Relaxed structures from a DFT study of the coincidence interface of Rh(111) with Al-terminated α-Al2O3(0001)

They can include metastable forms and reference structures, such as a clean host or a free molecule. Learned potentials proposed many of the starting structures, and made any amorphous part.

A slab (Al32O48Rh84), relaxed in r2SCAN with the first 2 atoms held:
164
Lattice="8.0621 4.6547 0 -8.0621 4.6547 0 0 0 43.158" pbc="T T F"
O -4.035 3.781 13.341
Rh -1.346 0.777 27.872
Rh -3.409 4.107 5.781
Rh 1.39 4.729 5.935
Rh -0.878 3.602 6.027
Rh -4.616 6.389 5.982
Rh 2.949 6.983 6.014
Rh -6.802 4.614 6.09
Rh -2.368 1.605 6.735
Rh 6.457 3.811 6.679
Rh 3.773 4.411 6.703
Rh -1.996 5.875 6.77
Rh 0.518 6.9 6.826
Rh 1.226 2.361 6.987
Al -4.207 2.473 8.287
Al -0.037 4.585 8.262
Al -7.915 4.685 8.293
Al -4.13 6.89 8.274
O -2.687 1.558 8.789
O 6.652 3.906 8.787
O 4.021 3.954 8.786
O -2.61 6.168 8.788
O 0.049 6.282 8.837
O 0.044 1.653 8.903
O 1.339 3.792 8.982
O -1.422 3.917 9.038
O -4.007 4.004 9.022
O 2.593 6.223 9.032
O 2.565 1.569 9.056
O 1.375 8.459 9.087
Al -1.352 2.35 9.831
Al 2.651 4.662 9.84
Al -1.334 6.993 9.807
Al -5.38 4.665 9.921
Al -2.7 4.626 10.137
Al 5.347 4.675 10.05
Al 1.33 2.335 10.199
Al 1.371 6.993 10.176
O -1.364 0.862 11.014
O -2.624 7.719 10.988
O -2.603 3.027 11.117
O -0.104 3.026 11.145
O 2.683 3.233 11.114
O -4.102 5.387 11.136
O 1.415 5.385 11.124
O 3.954 5.363 11.068
O -1.362 5.562 11.077
O -0.122 7.697 11.083
O -5.391 3.219 11.188
O -6.633 5.402 11.172
Al 4.033 2.342 11.972
Al -0.022 4.656 11.981
Al 8.039 4.657 11.971
Al 4.024 6.967 11.988
Al -1.36 2.336 12.427
Al 2.67 4.651 12.428
Al -1.346 6.979 12.411
Al -5.384 4.654 12.466
O -0.028 1.447 13.312
O 2.765 1.61 13.327
O 4.03 3.782 13.296
O -1.275 3.941 13.309
O 1.243 3.926 13.319
O 6.783 3.933 13.277
O -0.011 6.108 13.307
O 2.77 6.246 13.319
O -2.778 6.271 13.297
O 5.28 6.25 13.306
O 1.236 8.578 13.328
Al 1.33 2.328 14.326
Al -2.697 4.659 14.329
Al 5.363 4.655 14.315
Al 1.332 6.981 14.328
Al 4.017 2.332 14.572
Al -0.012 4.655 14.576
Al 8.051 4.652 14.571
Al 4.023 6.985 14.585
O 1.257 0.862 15.49
O 2.639 3.002 15.491
O 0.097 3.123 15.49
O -2.766 3.188 15.499
O 5.291 3.192 15.479
O -1.393 5.325 15.489
O 6.668 5.317 15.483
O 4.134 5.449 15.49
O -3.928 5.457 15.492
O 1.256 5.518 15.493
O 2.637 7.651 15.499
O 0.092 7.777 15.487
Al -1.353 2.319 15.716
Al -5.384 4.658 15.711
Al 2.676 4.66 15.714
Al -1.36 6.982 15.716
Rh -2.69 1.553 25.72
Rh -0.002 1.553 25.72
Rh 2.685 1.553 25.72
Rh -6.721 3.88 25.72
Rh -4.033 3.88 25.72
Rh -1.346 3.88 25.72
Rh 1.341 3.88 25.72
Rh 4.029 3.88 25.72
Rh 6.716 3.88 25.72
Rh -2.69 6.207 25.72
Rh -0.002 6.207 25.72
Rh 2.685 6.207 25.72
Rh 1.341 0.777 27.871
Rh -5.377 3.104 27.871
Rh -2.69 3.104 27.871
Rh -0.002 3.104 27.871
Rh 2.685 3.104 27.871
Rh 5.372 3.104 27.871
Rh -4.033 5.432 27.871
Rh -1.346 5.432 27.871
Rh 1.341 5.432 27.871
Rh 4.029 5.432 27.871
Rh -0.002 7.759 27.871
Rh -0.002 0.001 30.049
Rh -4.033 2.328 30.049
Rh -1.346 2.328 30.049
Rh 1.341 2.328 30.049
Rh 4.029 2.328 30.049
Rh -5.377 4.656 30.049
Rh -2.69 4.656 30.049
Rh -0.002 4.656 30.049
Rh 2.685 4.656 30.049
Rh 5.372 4.656 30.049
Rh -1.346 6.983 30.049
Rh 1.341 6.983 30.049
Rh -2.69 1.553 32.259
Rh -0.002 1.553 32.259
Rh 2.685 1.553 32.259
Rh -6.721 3.88 32.259
Rh -4.033 3.88 32.259
Rh -1.346 3.88 32.259
Rh 1.341 3.88 32.259
Rh 4.029 3.88 32.259
Rh 6.716 3.88 32.259
Rh -2.69 6.207 32.259
Rh -0.002 6.207 32.259
Rh 2.685 6.207 32.259
Rh -1.346 0.777 34.436
Rh 1.341 0.777 34.436
Rh -5.377 3.104 34.436
Rh -2.69 3.104 34.436
Rh -0.002 3.104 34.436
Rh 2.685 3.104 34.436
Rh 5.372 3.104 34.436
Rh -4.033 5.432 34.436
Rh -1.346 5.432 34.436
Rh 1.341 5.432 34.436
Rh 4.029 5.432 34.436
Rh -0.002 7.759 34.436
Rh -0.002 0.001 36.588
Rh -4.033 2.329 36.588
Rh -1.346 2.329 36.588
Rh 1.341 2.329 36.588
Rh 4.029 2.329 36.588
Rh -5.377 4.656 36.588
Rh -2.69 4.656 36.588
Rh -0.002 4.656 36.588
Rh 2.685 4.656 36.588
Rh 5.372 4.656 36.588
Rh -1.346 6.983 36.588
Rh 1.341 6.983 36.588

A slab (Al32O48Rh84, net moment 6.5 μB), relaxed in r2SCAN with the first 2 atoms held:
164
Lattice="8.0621 4.6547 0 -8.0621 4.6547 0 0 0 43.158" pbc="T T F"
O -4.035 3.781 13.341
Rh -1.346 0.777 27.872
Rh -4.096 6.793 5.925
Rh -0.51 3.953 6.015
Rh 1.836 4.955 5.97
Rh 3.715 7.02 5.964
Rh -0.202 8.998 5.994
Rh -5.765 4.773 6.078
Rh -1.324 6.495 6.379
Rh 4.285 4.571 6.639
Rh -1.802 1.722 6.67
Rh -3.114 4.526 6.762
Rh 1.498 2.499 6.976
Rh 1.288 7.138 7.109
Al -0.055 4.629 8.315
Al -4.011 6.953 8.347
Al 8.001 4.674 8.37
Al 4.008 6.991 8.358
O -2.608 1.511 8.894
O 1.358 3.797 8.946
O -3.987 3.984 8.926
O 4.059 3.981 8.865
O 0.055 6.276 8.929
O 0.045 1.638 8.977
O 2.586 1.582 8.964
O -1.437 3.901 9.038
O 6.622 3.879 9.016
O -2.627 6.14 8.974
O 2.581 6.243 8.996
O 1.35 8.454 8.97
Al 2.674 4.654 9.847
Al -1.34 2.349 9.897
Al -5.383 4.667 9.861
Al -1.339 6.99 9.886
Al 5.387 4.652 10.137
Al 1.331 2.331 10.185
Al -2.679 4.666 10.168
Al 1.34 6.981 10.215
O -1.36 0.892 11.136
O -2.606 3.056 11.14
O -5.377 3.22 11.13
O 2.687 3.218 11.114
O -6.63 5.378 11.13
O -4.127 5.378 11.123
O 1.432 5.373 11.135
O 3.946 5.376 11.091
O -1.346 5.55 11.149
O -2.606 7.717 11.136
O -0.087 3.042 11.164
O -0.086 7.694 11.154
Al 4.029 2.33 12.006
Al -0.007 4.656 12.023
Al 8.052 4.66 12.014
Al 4.029 6.978 12.006
Al 2.683 4.651 12.446
Al -1.351 2.329 12.465
Al -5.377 4.656 12.453
Al -1.351 6.983 12.463
O -0.005 1.451 13.345
O 2.767 1.606 13.333
O 4.026 3.782 13.334
O -6.808 3.93 13.342
O -1.264 3.931 13.35
O 1.255 3.93 13.344
O 6.799 3.931 13.343
O -0.004 6.107 13.35
O -2.781 6.255 13.342
O 2.77 6.257 13.326
O 5.28 6.253 13.339
Al 1.339 2.328 14.353
Al -2.693 4.655 14.356
Al 5.369 4.655 14.351
Al 1.339 6.982 14.351
Al 4.025 2.327 14.601
Al -0.005 4.656 14.613
Al 8.057 4.655 14.608
Al 4.027 6.983 14.6
O 1.266 0.863 15.52
O 2.645 2.995 15.517
O 0.107 3.124 15.523
O -2.767 3.188 15.52
O 5.295 3.19 15.516
O -1.388 5.325 15.526
O 6.674 5.324 15.52
O -3.927 5.452 15.517
O 1.268 5.518 15.521
O 4.136 5.451 15.513
O 2.645 7.649 15.514
O 0.107 7.779 15.521
Al -1.349 2.328 15.743
Al -5.38 4.652 15.736
Al 2.683 4.653 15.737
Al -1.349 6.984 15.741
Rh -2.69 1.553 25.719
Rh -0.002 1.553 25.719
Rh 2.685 1.553 25.719
Rh -6.721 3.88 25.719
Rh -4.033 3.88 25.719
Rh -1.346 3.88 25.719
Rh 1.341 3.88 25.719
Rh 4.029 3.88 25.719
Rh 6.716 3.88 25.719
Rh -2.69 6.207 25.719
Rh -0.002 6.207 25.719
Rh 2.685 6.207 25.719
Rh 1.341 0.777 27.871
Rh -5.377 3.104 27.871
Rh -2.69 3.104 27.871
Rh -0.002 3.104 27.871
Rh 2.685 3.104 27.871
Rh 5.372 3.104 27.871
Rh -4.033 5.432 27.871
Rh -1.346 5.432 27.871
Rh 1.341 5.432 27.871
Rh 4.029 5.432 27.871
Rh -0.002 7.759 27.871
Rh -0.002 0.001 30.05
Rh -4.033 2.329 30.05
Rh -1.346 2.329 30.05
Rh 1.341 2.329 30.05
Rh 4.029 2.329 30.05
Rh -5.377 4.656 30.05
Rh -2.69 4.656 30.05
Rh -0.002 4.656 30.05
Rh 2.685 4.656 30.05
Rh 5.372 4.656 30.05
Rh -1.346 6.983 30.05
Rh 1.341 6.983 30.05
Rh -2.69 1.553 32.259
Rh -0.002 1.553 32.259
Rh 2.685 1.553 32.259
Rh -6.721 3.88 32.259
Rh -4.033 3.88 32.259
Rh -1.346 3.88 32.259
Rh 1.341 3.88 32.259
Rh 4.029 3.88 32.259
Rh 6.716 3.88 32.259
Rh -2.69 6.207 32.259
Rh -0.002 6.207 32.259
Rh 2.685 6.207 32.259
Rh -1.346 0.777 34.438
Rh 1.341 0.777 34.438
Rh -5.377 3.104 34.438
Rh -2.69 3.104 34.438
Rh -0.002 3.104 34.438
Rh 2.685 3.104 34.438
Rh 5.372 3.104 34.438
Rh -4.033 5.432 34.438
Rh -1.346 5.432 34.438
Rh 1.341 5.432 34.438
Rh 4.029 5.432 34.438
Rh -0.002 7.759 34.438
Rh -0.002 0.001 36.59
Rh -4.033 2.329 36.59
Rh -1.346 2.329 36.59
Rh 1.341 2.329 36.59
Rh 4.029 2.329 36.59
Rh -5.377 4.656 36.59
Rh -2.69 4.656 36.59
Rh -0.002 4.656 36.59
Rh 2.685 4.656 36.59
Rh 5.372 4.656 36.59
Rh -1.346 6.983 36.59
Rh 1.341 6.983 36.59
